Relaxed surfaces of B2Si2O7 (R-3)

Miller indices refer to the conventional cell with roughly a = 4.6 Å, c = 21.6 Å. A slab's termination, or an adsorbate's site, needn't be the most stable one. Unless it was free, the lattice is the bulk crystal's, which may come from another functional.

A (0001) slab (4 B, 14 O and 4 Si atoms), relaxed in r2SCAN:
22
Lattice="4.7196 0 0 -2.3598 4.0873 0 0 0 25.5144" pbc="T T F"
O 0.485 1.45 6.854
B 0 2.725 6.853
O -1.346 2.943 6.854
O 0.862 3.782 6.854
Si 0 0 7.376
O 0 0 8.986
Si 0 0 10.595
O 1.5 0.305 11.112
O 3.706 1.147 11.112
B 2.36 1.362 11.106
O 1.873 2.636 11.112
O 2.846 0.089 14.402
B 2.36 1.362 14.408
O 1.014 1.578 14.402
O 3.219 2.42 14.402
Si 0 2.725 14.919
O 0 2.725 16.529
Si 0 2.725 18.138
B 0 0 18.661
O -0.485 1.275 18.66
O 1.498 3.03 18.66
O -1.014 3.87 18.66
